Relaxed point defects in PbZrO3 (Pbam)

Each is one defect in a periodic cell, named by the atoms that it adds and removes. Nearby atoms may have rearranged, and its site needn't be the most stable one. Unless it was free, the lattice is the bulk crystal's, which may come from another functional.

One interstitial Cu atom (CuO48Pb16Zr16, charge -1), relaxed in r2SCAN:
81
Lattice="-5.9167 0 8.221 5.9167 0 8.221 0 11.8255 0" pbc="T T T"
O 0.115 2.935 1.71
O -0.255 9.073 1.92
Zr 1.45 4.486 2.013
Zr -1.416 7.408 2.025
Zr -1.525 1.482 2.162
O 0.058 5.985 2.178
O 0.045 0.045 2.346
O -2.279 1.402 4.093
Pb 0.875 1.725 4.102
O 1.648 4.123 4.097
Pb -1.828 4.523 4.106
Pb 1.783 7.439 4.093
O -1.644 7.768 4.098
O 1.277 9.908 4.093
Pb -1.186 10.277 4.051
O -2.893 5.87 5.74
O 3.038 5.862 5.778
O 0.032 0.034 5.87
Zr -1.524 1.484 6.031
O 0.045 5.972 6.018
Zr 1.529 10.385 6.113
O 3.166 11.651 6.129
Zr 4.435 1.502 6.206
Zr 1.447 4.488 6.183
Zr -1.416 7.415 6.163
Zr -4.366 10.402 6.202
O 2.707 8.671 6.314
O -0.219 9.041 6.302
O -2.806 11.679 6.318
O -2.823 3.061 6.44
O -3.184 8.685 6.353
O 0.122 2.935 6.493
O 3.109 3.059 6.492
Pb -1.288 10.485 8.11
O -1.181 1.162 8.17
O 4.733 1.152 8.246
Pb -4.71 1.553 8.208
Pb 1.204 1.551 8.214
Pb -1.722 4.333 8.166
Pb 4.192 4.331 8.249
O -4.14 4.872 8.192
O 1.785 4.877 8.223
O -1.786 7.125 8.21
O 4.138 7.136 8.206
Pb -4.19 7.499 8.216
Pb 1.718 7.513 8.187
O 1.2 10.537 8.166
O -4.738 10.539 8.251
Pb 4.613 10.48 8.277
O 0.112 2.947 9.94
O -2.817 3.053 9.919
O 3.086 3.05 9.966
O -3.223 8.663 10.098
O 2.712 8.665 10.084
O 3.147 11.639 10.114
Zr -1.482 1.505 10.208
Zr -1.423 7.403 10.242
O -0.203 9.052 10.212
Zr 1.546 10.402 10.214
Zr 1.427 4.487 10.261
Zr -4.379 10.389 10.291
O -2.744 11.648 10.275
O 0.062 5.997 10.431
O 0.181 0.16 10.453
O -2.874 5.859 10.636
O 3.033 5.867 10.682
Cu -2.909 0.448 12.311
Pb 1.24 1.494 12.328
O -1.364 1.784 12.316
O 1.638 4.073 12.316
Pb -1.815 4.499 12.322
Pb 1.82 7.476 12.3
O -1.659 7.76 12.316
Pb -1.007 10.119 12.334
O 1.439 10.158 12.319
O 0.15 0.129 14.169
O 0.042 5.977 14.205
Zr 1.426 4.489 14.373
Zr -1.425 7.397 14.392
O -0.196 9.042 14.416
O 0.126 2.927 14.693

One interstitial Cu atom (CuO48Pb16Zr16, charge +2, atomic moments summing to 0.9 μB), relaxed in r2SCAN:
81
Lattice="-5.9167 0 8.221 5.9167 0 8.221 0 11.8255 0" pbc="T T T"
O -0.147 8.998 1.81
O 0.17 2.825 1.862
Zr 1.422 4.482 2.027
Zr -1.419 7.396 2.073
O 0.013 5.938 2.216
O -0.062 11.798 2.411
Cu 2.957 0.003 4.11
Pb 0.948 1.771 4.108
O -1.393 1.867 4.109
O 1.603 4.112 4.108
Pb -1.807 4.507 4.101
Pb 1.825 7.377 4.114
O -1.663 7.744 4.109
O 1.681 10.258 4.109
Pb -1.314 10.533 4.113
O 2.964 5.915 5.731
O -2.959 0.004 5.845
O -2.95 5.911 5.807
O -0.059 11.801 5.808
O 0.023 5.948 6.002
O 2.96 0.003 6.061
Zr -1.418 7.396 6.146
Zr -1.555 1.475 6.19
Zr 4.449 1.515 6.203
Zr 1.423 4.481 6.19
Zr 1.468 10.323 6.206
Zr -4.367 10.364 6.19
O 0.165 2.829 6.355
O 3.131 3.099 6.433
O 2.773 8.733 6.426
O -3.111 8.766 6.434
O -0.153 9.004 6.404
O -2.828 3.057 6.453
O -1.219 1.102 8.207
O 4.696 1.103 8.232
Pb 1.24 1.547 8.174
Pb -1.755 4.396 8.196
Pb 4.163 4.394 8.239
O -4.147 4.806 8.218
O 1.77 4.803 8.22
O -1.773 7.046 8.217
O 4.143 7.042 8.222
Pb -4.167 7.44 8.199
Pb 1.751 7.437 8.243
Pb 4.669 10.293 8.182
O -4.703 10.734 8.205
O 1.211 10.735 8.233
Pb -4.673 1.55 8.26
Pb -1.245 10.296 8.264
O 0.14 2.847 10.024
O -2.781 3.103 10.005
O 3.098 3.066 9.993
O -3.139 8.739 10.012
O 2.816 8.776 9.995
O -0.175 9.019 10.085
Zr -1.468 1.516 10.236
Zr 4.362 1.474 10.247
Zr -1.425 7.359 10.249
Zr -4.449 10.323 10.234
Zr 1.55 10.363 10.249
Zr 1.415 4.444 10.292
O -2.959 0.006 10.38
O -0.013 5.905 10.433
O 0.06 0.048 10.635
O 2.954 0.009 10.593
O 2.958 5.92 10.631
O -2.959 5.92 10.707
Pb 1.331 1.298 12.325
O -1.7 1.583 12.33
O 1.661 4.096 12.33
Pb -1.832 4.46 12.326
Pb 1.808 7.338 12.34
O -1.6 7.728 12.331
O 1.384 9.973 12.329
Pb -0.952 10.068 12.33
O 0.063 0.05 14.023
O -0.003 5.914 14.225
Zr 1.416 4.443 14.366
Zr -1.424 7.358 14.412
O 0.135 2.852 14.639
O -0.181 9.024 14.575

One interstitial Cl atom (ClO48Pb16Zr16, charge -1), loosely relaxed in r2SCAN:
81
Lattice="-5.9167 0 8.221 5.9167 0 8.221 0 11.8255 0" pbc="T T T"
O -0.058 8.849 1.789
O 0.232 2.656 2.039
Zr 1.41 4.377 2.082
Zr -1.382 7.335 2.128
Zr 1.433 10.223 2.11
O -0.117 5.751 2.207
O -0.345 11.572 2.278
O -1.661 1.712 4.126
O 1.236 10.031 4.137
Pb 1.298 1.652 4.191
O 1.691 4.036 4.174
Pb -1.771 4.214 4.229
O -1.549 7.706 4.164
Pb 1.788 7.269 4.277
Pb -1.216 10.273 4.256
O 3.016 5.854 5.699
O -0.079 11.739 5.941
O -2.95 5.928 5.972
Zr 4.379 1.396 6.148
O 0.192 2.703 6.06
O 0.113 5.921 6.114
O -2.991 11.779 6.147
Zr -1.458 1.399 6.246
Zr -1.378 7.306 6.214
Zr 1.505 10.321 6.208
O 2.915 11.771 6.222
O -2.825 3.03 6.268
O 2.728 8.659 6.276
Zr -4.413 10.249 6.254
Zr 1.485 4.43 6.449
O -3.151 8.696 6.418
O -0.218 8.98 6.398
O 3.056 2.992 6.612
Pb 1.295 1.532 8.122
O 4.715 1.278 8.238
Pb 4.449 4.223 8.202
O -4.357 4.611 8.221
O 2.433 5.325 8.163
O 4.285 7.353 8.241
O -4.81 10.65 8.236
Pb -4.724 1.331 8.346
O -1.273 1.427 8.29
O 0.649 3.763 8.325
Pb -1.713 4.253 8.278
O -1.732 7.14 8.266
Pb -4.097 7.303 8.273
O 1.189 10.514 8.256
Pb 1.82 7.612 8.354
Pb -1.203 10.127 8.361
Pb 4.612 10.171 8.382
O 3.247 3.232 9.979
Zr 1.631 4.648 10.016
O -3.033 8.837 10.045
O -2.759 3.102 10.086
O -0.074 8.847 10.083
O 2.979 9.02 10.111
O -3.424 0.158 10.19
Zr -1.785 1.225 10.33
Zr 4.334 1.388 10.306
Zr -1.403 7.312 10.335
Zr 1.479 10.382 10.339
O 2.634 0.244 10.391
O -0.049 5.804 10.362
O -0.381 11.562 10.489
O -3.047 5.926 10.594
O 2.804 6.254 10.553
Cl 0.254 2.657 10.781
Pb -1.865 4.348 12.315
O 1.844 4.393 12.278
O -1.612 7.713 12.345
O -1.997 1.61 12.358
O 1.271 10.119 12.376
Pb 1.769 7.209 12.487
Pb -1.176 10.222 12.501
Pb 1.643 1.29 12.76
O -0.027 0.006 14.076
O 0.074 5.957 14.226
O 0.066 2.852 14.268
Zr 1.418 4.386 14.341
Zr -1.421 7.319 14.426
O -0.224 9.014 14.504

One interstitial Cl atom (ClO48Pb16Zr16, charge +1), loosely relaxed in r2SCAN:
81
Lattice="-5.9167 0 8.221 5.9167 0 8.221 0 11.8255 0" pbc="T T T"
O 0.145 2.841 2.036
Zr 1.464 4.505 2.035
Zr -1.413 7.404 2.041
O -0.187 9.035 2.011
O 0.018 5.937 2.216
O 0.133 0.176 2.527
Cl 2.799 0.902 4.11
O -1.575 1.795 4.109
Pb 0.579 1.91 4.107
O 1.619 3.907 4.109
Pb -1.824 4.574 4.113
Pb 1.742 7.507 4.101
O -1.705 7.71 4.109
O 1.446 10.005 4.109
Pb -1.075 10.268 4.103
O 0.129 0.176 5.692
O -2.947 5.866 5.795
O 2.934 5.898 5.757
O 0.009 5.93 6
O 0.149 2.84 6.183
Zr 1.463 4.508 6.183
Zr -1.414 7.406 6.175
O -0.181 9.031 6.212
Zr -4.417 10.32 6.19
Zr 1.556 10.404 6.174
O -2.91 11.718 6.188
Zr -1.621 1.415 6.258
O 3.191 3.081 6.432
O -3.186 8.68 6.406
O 2.737 8.716 6.42
O -2.836 3.014 6.498
O 3.181 11.624 6.528
Pb 1.26 1.474 8.148
Pb 4.544 10.338 8.117
O -1.098 1.149 8.206
O 4.822 1.148 8.233
Pb -1.726 4.357 8.224
Pb 4.19 4.361 8.217
O -4.157 4.783 8.235
O 1.763 4.783 8.203
O -1.786 7.057 8.223
O 4.129 7.052 8.215
Pb -4.181 7.451 8.229
Pb 1.732 7.454 8.209
O -4.833 10.632 8.221
O 1.084 10.636 8.218
Pb -4.652 1.473 8.291
Pb -1.367 10.339 8.321
O 0.163 2.846 9.89
O 3.075 3.008 9.938
O -2.734 11.622 9.915
O -2.734 3.075 10.001
O -3.185 8.71 10.026
O 2.727 8.676 10.034
O -0.248 9.019 10.147
Zr 4.296 1.416 10.181
Zr -1.452 1.474 10.301
Zr 1.412 4.418 10.269
Zr -1.449 7.35 10.276
Zr 1.5 10.323 10.25
Zr -4.36 10.404 10.264
O 3.019 11.706 10.252
O -0.037 5.873 10.43
O 2.974 5.865 10.645
O 0.085 0.046 10.652
O -2.978 5.893 10.678
Pb 1.301 1.415 12.335
O -0.871 2.054 12.331
O 1.617 4.048 12.33
Pb -1.688 4.444 12.336
Pb 1.799 7.396 12.327
O -1.677 7.746 12.329
O 1.359 9.99 12.33
Pb -1.095 10.184 12.332
O 0.078 0.039 14.004
O -0.05 5.863 14.23
Zr -1.452 1.472 14.36
Zr 1.41 4.418 14.391
Zr -1.452 7.351 14.381
O -0.247 9.016 14.509
O 0.173 2.835 14.767

One interstitial Cl atom (ClO48Pb16Zr16, charge +3), loosely relaxed in r2SCAN:
81
Lattice="-5.9167 0 8.221 5.9167 0 8.221 0 11.8255 0" pbc="T T T"
O -0.457 9.293 1.616
O 0.076 2.933 1.975
Zr 1.447 4.553 2.014
O 0.09 6.083 2.142
O 0.259 0.297 2.562
O -1.619 7.75 4.047
O 1.223 9.885 4.031
O -1.544 1.777 4.069
Pb 0.642 1.906 4.068
O 1.66 3.852 4.077
Pb -1.812 4.552 4.136
Pb 1.693 7.472 4.17
Pb -1.163 10.33 4.198
Cl 2.693 0.553 4.599
O 0.046 0.089 5.727
O 3.018 5.806 5.726
O -2.903 5.87 5.778
O 0.069 5.967 5.963
O 0.165 2.82 6.132
Zr -1.431 7.398 6.141
Zr -4.408 10.375 6.137
O -2.911 11.726 6.121
Zr -1.601 1.433 6.236
Zr 1.492 4.484 6.174
O 2.602 8.6 6.245
O -0.231 9.071 6.238
Zr 1.512 10.352 6.154
O -3.223 8.692 6.325
O -2.835 3.042 6.45
O 3.153 3.001 6.525
O 3.405 11.318 6.811
O 4.964 1.064 8.249
O -1.152 1.169 8.199
Pb 1.235 1.533 8.22
Pb -1.745 4.361 8.23
Pb 4.172 4.414 8.218
O -4.154 4.793 8.221
O 1.747 4.815 8.183
O -1.783 7.118 8.195
O 4.027 7.056 8.179
Pb 1.62 7.424 8.184
Pb -4.21 7.455 8.172
O 1.081 10.537 8.17
Pb 4.769 10.519 8.195
O -4.834 10.788 8.223
Pb -4.534 1.589 8.342
Pb -1.329 10.349 8.255
O 0.108 2.93 9.858
O 2.996 2.927 9.878
O -2.815 3.009 9.978
O -3.249 8.722 10.035
O 3.243 11.537 10.01
O 2.619 8.594 10.071
O -0.288 9.095 10.128
O -2.736 11.668 10.092
Zr 4.318 1.462 10.184
Zr 4.424 7.398 10.21
Zr 1.538 10.34 10.188
Zr -1.455 1.503 10.301
Zr 1.405 4.464 10.256
Zr -1.47 7.388 10.258
Zr -4.326 10.447 10.285
O 0.032 5.981 10.394
O 0.213 0.13 10.547
O 3.059 5.813 10.584
O -2.896 5.839 10.651
Pb -1.087 10.206 12.226
Pb 1.261 1.477 12.329
O -0.989 2.012 12.305
O 1.604 4.093 12.308
Pb -1.636 4.507 12.298
Pb 1.771 7.46 12.266
O -1.586 7.774 12.327
O 1.322 9.982 12.304
O 0.106 0.075 13.95
O 0.015 5.98 14.259
Zr -1.367 1.521 14.407
Zr 1.419 4.479 14.369
Zr -1.475 7.396 14.384
O 0.151 2.892 14.721
O -0.344 9.131 14.745

One interstitial Cl atom (ClO48Pb16Zr16, atomic moments summing to 0.9 μB), relaxed in r2SCAN:
81
Lattice="-5.9167 0 8.221 5.9167 0 8.221 0 11.8255 0" pbc="T T T"
O -0.064 8.836 1.738
O 0.231 2.655 2.041
Zr 1.403 4.376 2.092
Zr -1.381 7.334 2.119
Zr 1.425 10.216 2.101
O -0.114 5.753 2.214
O -0.363 11.561 2.269
O -1.66 1.71 4.138
O 1.224 10.034 4.132
Pb 1.301 1.61 4.174
O 1.695 4.018 4.162
O -1.563 7.726 4.157
Pb -1.726 4.198 4.278
Pb 1.801 7.299 4.258
Pb -1.23 10.286 4.262
O 3.012 5.847 5.691
O -0.081 11.744 5.939
O -2.954 5.936 5.961
O 0.106 5.915 6.041
Zr 4.382 1.406 6.13
O 0.198 2.717 6.068
Zr -1.371 7.303 6.212
Zr 1.5 10.318 6.205
O -3.009 11.804 6.158
O 2.873 11.818 6.239
Zr -1.461 1.396 6.259
O -2.795 3.062 6.286
Zr 1.487 4.43 6.315
O 2.741 8.68 6.301
Zr -4.419 10.25 6.27
O -3.139 8.704 6.43
O -0.206 8.974 6.419
O 3.054 2.991 6.609
Pb 1.379 1.505 8.072
O 4.705 1.317 8.239
Pb 4.441 4.168 8.208
O -4.299 4.6 8.225
O 2.346 5.225 8.171
O 4.221 7.218 8.243
O -4.812 10.673 8.24
Pb -4.727 1.329 8.344
O -1.254 1.442 8.293
O 0.753 3.927 8.309
Pb -1.772 4.241 8.275
O -1.72 7.083 8.266
Pb -4.095 7.303 8.272
O 1.18 10.553 8.254
Pb 1.792 7.636 8.364
Pb -1.21 10.132 8.355
Pb 4.6 10.221 8.395
O 3.254 3.243 9.999
O -3.036 8.829 10.035
O -2.755 3.104 10.095
O -0.057 8.828 10.054
O 2.968 9.022 10.062
O -3.433 0.152 10.204
Zr 1.642 4.672 10.165
Zr -1.788 1.214 10.32
Zr 4.328 1.399 10.318
Zr -1.403 7.308 10.337
Zr 1.466 10.39 10.337
O 2.626 0.252 10.371
O -0.068 5.783 10.456
O -0.396 11.539 10.506
O -3.046 5.919 10.603
O 2.78 6.277 10.569
Cl 0.272 2.621 10.698
O -1.977 1.609 12.349
Pb -1.81 4.348 12.256
O 1.852 4.345 12.293
O -1.617 7.72 12.348
O 1.281 10.125 12.382
Pb 1.777 7.287 12.531
Pb -1.183 10.22 12.51
Pb 1.621 1.283 12.747
O -0.038 11.822 14.084
O 0.077 5.953 14.224
O 0.079 2.847 14.277
Zr 1.416 4.394 14.34
Zr -1.424 7.31 14.434
O -0.208 8.987 14.535

One interstitial Cl atom (ClO48Pb16Zr16, charge +2, atomic moments summing to 0.9 μB), loosely relaxed in r2SCAN:
81
Lattice="-5.9167 0 8.221 5.9167 0 8.221 0 11.8255 0" pbc="T T T"
O 0.352 6.275 1.536
O 0.217 2.859 1.705
O -0.304 9.094 1.904
Zr -1.46 7.352 2.05
O 0.025 0.076 2.458
Cl -0.347 5.218 3.714
Pb -1.235 10.234 4.04
Pb 1.293 1.422 4.101
O -1.3 2.001 4.12
O 1.976 3.885 4.108
O -1.688 7.825 4.132
O 1.323 9.978 4.1
Pb -2.344 3.924 4.191
Pb 1.86 7.526 4.152
O -2.78 5.646 5.631
O 0.05 0.055 5.77
O 3.083 5.822 5.823
O -2.887 11.7 6.037
O 2.981 11.77 6.008
Zr 1.472 4.42 6.107
Zr -1.399 7.312 6.148
Zr -1.49 1.349 6.192
Zr 4.36 1.452 6.159
O -2.86 2.987 6.185
Zr -4.41 10.325 6.185
Zr 1.497 10.356 6.162
O 2.669 8.659 6.296
O 0.141 2.888 6.441
O 0.191 6.062 6.374
O -3.277 8.561 6.393
O -0.276 9.018 6.382
O 3.083 3.01 6.533
Pb -1.624 4.381 8.12
O -1.194 1.105 8.205
O 4.71 1.104 8.231
Pb -4.705 1.516 8.191
Pb 1.215 1.566 8.198
Pb 4.193 4.389 8.207
O 1.823 4.719 8.211
O -3.988 4.778 8.178
O -1.879 7.019 8.203
O 4.059 7.162 8.223
Pb 1.643 7.385 8.165
Pb -1.241 10.267 8.237
Pb 4.629 10.276 8.235
O 1.158 10.645 8.214
O -4.796 10.656 8.227
Pb -4.209 7.362 8.27
O -2.775 3.067 9.931
O 0.144 2.861 9.955
O -3.235 8.677 10.031
O 2.774 8.721 10.134
O -0.231 9.028 10.066
Zr 4.441 1.42 10.241
Zr -4.371 4.402 10.249
Zr 1.36 4.494 10.186
Zr -1.541 1.457 10.27
O 3.151 3.125 10.313
O 0 5.964 10.296
Zr -1.459 7.377 10.261
Zr 1.537 10.337 10.262
Zr -4.422 10.361 10.266
O -2.98 11.821 10.406
O 2.988 11.811 10.432
O 0.027 0.034 10.634
O 2.951 5.883 10.642
O -2.883 5.855 10.682
Pb 1.126 1.325 12.288
O -1.344 1.827 12.329
O 1.427 4.106 12.337
Pb -1.709 4.454 12.31
Pb 1.823 7.403 12.293
O -1.65 7.762 12.325
O 1.315 10.014 12.341
Pb -1.17 10.29 12.36
O 0.073 0.076 14.04
O 0.123 6.072 14.418
Zr -1.451 7.397 14.417
Zr 1.321 4.471 14.48
O -0.293 9.097 14.568
O 0.062 2.933 14.745

One interstitial S atom (O48Pb16SZr16, charge -2), loosely relaxed in r2SCAN:
81
Lattice="-5.9167 0 8.221 5.9167 0 8.221 0 11.8255 0" pbc="T T T"
S 0.006 0.002 0.009
O 0.222 2.811 1.721
O -0.211 9.014 1.723
Zr -1.414 1.412 1.976
Zr 1.424 10.421 1.978
Zr 1.431 4.504 2.087
O 0.001 5.911 2.091
Zr -1.42 7.325 2.086
O 0.001 0.003 2.772
O -1.247 1.878 4.089
Pb -1.759 4.21 4.133
O 1.523 4.216 4.097
O -1.524 7.606 4.096
Pb 1.764 7.627 4.13
O 1.249 9.955 4.09
Pb 1.226 1.471 4.211
Pb -1.218 10.37 4.212
O 0.001 0.001 5.818
O 2.964 5.893 5.95
O -2.98 0.014 6.014
O -2.954 5.935 5.962
O 2.989 11.819 6.016
O -2.76 3.094 6.131
O 3.217 3.137 6.05
O -3.213 8.687 6.057
O 2.773 8.743 6.123
Zr -1.507 1.481 6.164
Zr 1.434 4.473 6.158
Zr -1.423 7.361 6.158
Zr 1.516 10.354 6.163
Zr 4.489 1.418 6.27
O 0.246 2.769 6.336
O 0 5.912 6.272
O -0.233 9.059 6.341
Zr -4.479 10.414 6.272
O -1.299 1.238 8.222
Pb 1.305 1.566 8.214
O 3.831 1.88 8.236
Pb -4.166 1.987 8.211
Pb 4.187 4.166 8.223
O 1.797 4.429 8.215
O -4.117 4.528 8.224
O 4.124 7.305 8.224
O -1.794 7.377 8.217
Pb -4.184 7.663 8.215
Pb 4.178 9.842 8.207
O -3.822 9.948 8.239
Pb -1.292 10.27 8.219
O 1.31 10.592 8.222
Pb -1.689 4.646 8.473
Pb 1.686 7.203 8.506
O -0.177 9.013 10.049
O 0.194 2.805 10.064
O 0.002 5.911 10.061
O -2.747 3.09 10.204
O 2.753 8.741 10.201
Zr -1.515 1.455 10.309
Zr 1.453 4.413 10.319
O -2.867 5.836 10.348
O 2.867 5.997 10.335
Zr -1.449 7.412 10.324
Zr 1.522 10.38 10.312
O -2.992 0.007 10.429
O 2.996 0.003 10.434
O 3.213 3.172 10.415
O -3.197 8.667 10.421
O -0.001 11.822 10.62
Pb 1.203 1.474 12.306
O 1.481 4.254 12.344
O -1.452 7.578 12.346
Pb -1.197 10.35 12.311
O -1.271 1.857 12.355
Pb -1.767 4.252 12.432
Pb 1.776 7.575 12.435
O 1.279 9.967 12.355
O 0.004 0.001 13.686
Zr 1.464 4.531 14.387
O 0.004 5.916 14.371
Zr -1.462 7.299 14.389
O 0.219 2.806 14.69
O -0.207 9.025 14.693

One interstitial S atom (O48Pb16SZr16), loosely relaxed in r2SCAN:
81
Lattice="-5.9167 0 8.221 5.9167 0 8.221 0 11.8255 0" pbc="T T T"
O -0.195 9.001 1.725
O 0.145 2.882 1.814
Zr 1.417 4.5 2.018
Zr -1.431 7.414 2.031
Zr 1.483 10.356 2.113
O 0 5.957 2.169
O -0.018 0.023 2.412
Pb 0.939 1.748 4.047
O -1.554 1.79 4.088
O 1.625 4.237 4.092
Pb -1.824 4.455 4.055
Pb 1.773 7.354 4.106
O -1.653 7.805 4.091
O 1.024 9.747 4.069
Pb -1.256 10.398 4.067
S 2.961 0.007 4.794
O -2.944 5.909 5.718
O -0.012 0.033 5.79
O 2.971 5.908 5.882
O 0.024 5.97 6.024
Zr 1.37 10.28 6.125
O -2.94 11.813 6.125
Zr -1.558 1.475 6.182
Zr 1.42 4.478 6.161
Zr -1.457 7.378 6.152
Zr -4.361 10.364 6.184
O 0.156 2.852 6.35
O 3.158 3.079 6.335
O 2.74 8.743 6.319
O -2.784 3.094 6.443
O -3.163 8.714 6.42
O 2.966 0.004 6.525
O -0.253 9.018 6.452
O 4.821 1.172 8.196
Pb 1.2 1.503 8.172
Pb 4.171 4.409 8.167
O -4.129 4.8 8.199
O 1.783 4.792 8.204
O -1.792 7.052 8.198
O 4.13 7.057 8.203
Pb 1.74 7.427 8.17
Pb 4.709 10.342 8.18
O 1.094 10.657 8.196
O -1.211 1.146 8.252
Pb -4.647 1.53 8.284
Pb -1.736 4.357 8.266
Pb -4.19 7.475 8.266
Pb -1.276 10.32 8.281
O -4.708 10.677 8.25
O 0.181 2.851 9.932
O 3.131 3.099 9.979
O 2.778 8.732 9.984
O -0.151 8.961 10.039
O -2.789 3.073 10.073
O -3.135 8.756 10.082
Zr 4.358 1.481 10.211
Zr -1.42 7.345 10.238
Zr 1.557 10.354 10.208
O 2.966 11.822 10.225
Zr -1.482 1.484 10.335
Zr 1.427 4.43 10.253
O -0.005 5.883 10.385
O -2.951 0 10.531
O -2.953 5.914 10.534
O 0.034 0.003 10.633
O 2.961 5.916 10.659
Pb 1.253 1.427 12.287
O -1.02 2.093 12.292
O 1.648 4.033 12.312
Pb -1.77 4.503 12.313
Pb 1.822 7.394 12.294
O -1.625 7.603 12.313
O 1.555 10.047 12.309
Pb -0.935 10.082 12.263
O 0.032 0.002 14.01
O 0.007 5.9 14.244
Zr -1.375 1.565 14.345
Zr 1.46 4.461 14.371
Zr -1.418 7.362 14.382
O -0.172 9.003 14.56
O 0.226 2.849 14.698

One interstitial S atom (O48Pb16SZr16, charge +2), relaxed in r2SCAN:
81
Lattice="-5.9167 0 8.221 5.9167 0 8.221 0 11.8255 0" pbc="T T T"
O 0.115 2.857 1.882
O -0.309 9.087 1.925
Zr 1.389 4.473 2.07
Zr -1.434 7.372 2.061
Zr 1.474 10.299 2.059
O 0.063 6.006 2.228
O 0.032 0.088 2.343
Pb 1.089 1.492 4.024
Pb -1.229 10.296 4.043
O -1.462 1.765 4.129
O 1.652 4.105 4.102
Pb 1.774 7.356 4.072
O -1.666 7.78 4.128
O 1.272 10.026 4.114
Pb -1.774 4.395 4.22
O -2.888 5.847 5.843
O 3.005 5.885 5.783
O 0.079 0.099 5.898
O 0.065 6.009 6.027
Zr 1.497 10.282 6.141
O -2.908 11.744 6.114
O 2.991 11.742 6.105
Zr 1.417 4.477 6.154
Zr -1.426 7.392 6.174
Zr -4.397 10.329 6.202
Zr -1.497 1.456 6.26
O 0.051 2.959 6.29
O -3.229 8.653 6.345
O -2.855 3.037 6.401
O 3.089 3.065 6.43
O 2.728 8.686 6.369
O -0.246 9.058 6.406
Pb 1.466 1.36 7.618
O 4.648 1.182 8.234
Pb 4.152 4.289 8.198
Pb -1.784 4.414 8.176
O -4.153 4.824 8.232
O 1.761 4.83 8.224
O -1.801 7.086 8.231
O 4.127 7.089 8.232
Pb 1.71 7.378 8.172
Pb -1.237 10.34 8.216
Pb 4.624 10.357 8.187
O -4.787 10.577 8.231
O 1.171 10.655 8.238
O -1.22 1.178 8.272
Pb -4.832 1.46 8.347
Pb -4.192 7.42 8.251
O -2.842 3.108 9.993
O 3.083 3.089 9.978
O 2.705 8.643 10.08
O -3.213 8.679 10.091
O -0.28 9.116 10.112
O 0.162 2.773 10.172
Zr 4.312 1.441 10.302
Zr -1.768 1.466 10.279
S 1.159 1.493 10.315
Zr 1.511 4.579 10.318
Zr -1.438 7.39 10.286
Zr 1.551 10.225 10.266
O 0.004 5.928 10.405
O 3.05 11.638 10.427
O -3.014 11.774 10.355
O 0.126 0.26 10.577
O -2.931 5.899 10.658
O 3.003 5.887 10.675
O -1.564 1.795 12.302
Pb -1.816 4.442 12.322
O -1.627 7.782 12.334
O 1.279 10.03 12.335
O 1.66 4.09 12.355
Pb 1.786 7.434 12.44
Pb -1.169 10.197 12.46
Pb 1.546 1.585 13.012
O 0.008 0.024 14.152
O 0.07 6.018 14.223
Zr -1.523 1.447 14.297
Zr 1.393 4.51 14.415
Zr -1.453 7.365 14.407
O -0.284 9.078 14.509
O 0.104 2.889 14.605

One interstitial S atom (O48Pb16SZr16, charge +4), relaxed in r2SCAN:
81
Lattice="-5.9167 0 8.221 5.9167 0 8.221 0 11.8255 0" pbc="T T T"
O 0.231 2.756 1.778
O -0.101 8.925 1.754
Zr -1.414 1.457 1.999
Zr 1.393 4.428 2.054
Zr -1.443 7.411 2.054
O -0.127 5.817 2.216
O -0.06 11.739 2.45
Pb 1.201 1.493 4.11
O -1.185 1.806 4.109
O 1.499 4.085 4.109
Pb -1.624 4.711 4.11
Pb 1.662 7.276 4.11
O -1.654 7.637 4.109
O 1.498 10.052 4.111
Pb -1.224 10.433 4.11
O 2.864 5.962 5.771
O -0.061 11.738 5.771
O -3.042 5.951 5.883
O -3.017 0.076 6.04
O -0.127 5.817 6.001
O 2.902 0.061 6.147
Zr -4.305 10.255 6.113
Zr -1.415 1.457 6.219
Zr 1.393 4.427 6.165
Zr -1.442 7.41 6.165
O -2.792 3.054 6.331
Zr 1.469 10.388 6.261
Zr 4.255 1.581 6.359
O 0.229 2.756 6.442
O 3.114 3.144 6.418
O 2.881 8.851 6.4
O -3.03 8.8 6.539
O -0.102 8.925 6.463
Pb -4.567 1.49 8.102
Pb -1.767 4.523 8.075
O -4.796 10.799 8.134
O -1.129 1.064 8.24
O 4.791 1.064 8.202
O -4.192 4.778 8.208
O 1.723 4.777 8.233
O -1.772 6.998 8.232
O 4.145 6.997 8.208
Pb -4.188 7.41 8.243
Pb 1.731 7.41 8.198
Pb 4.654 10.217 8.183
Pb 1.347 1.489 8.335
Pb -1.261 10.217 8.255
O 1.119 10.798 8.307
Pb 4.149 4.523 8.366
O 2.887 8.802 9.901
O -2.802 3.143 10.022
O -3.035 8.853 10.045
O -0.094 8.935 10.034
Zr -1.661 1.581 10.083
O 3.123 3.054 10.106
O 0.191 2.675 10.165
Zr -1.428 7.386 10.249
Zr -4.45 10.388 10.178
O -3.012 0.058 10.298
Zr 1.354 4.425 10.259
Zr 1.611 10.255 10.329
O 2.902 0.074 10.399
O -0.128 5.813 10.472
O 2.874 5.952 10.556
O -3.053 5.963 10.669
O -0.207 11.667 11.058
S -0.053 0.659 12.334
O -1.382 1.466 12.333
Pb 2.266 1.997 12.327
O 1.566 4.269 12.331
Pb -1.76 4.675 12.33
Pb 1.709 7.213 12.332
O -1.678 7.673 12.33
Pb -2.005 10.003 12.325
O 1.656 9.957 12.332
O -0.209 11.665 13.609
O -0.128 5.812 14.188
Zr 1.354 4.424 14.403
Zr -1.428 7.386 14.411
O 0.191 2.675 14.498
O -0.091 8.931 14.631
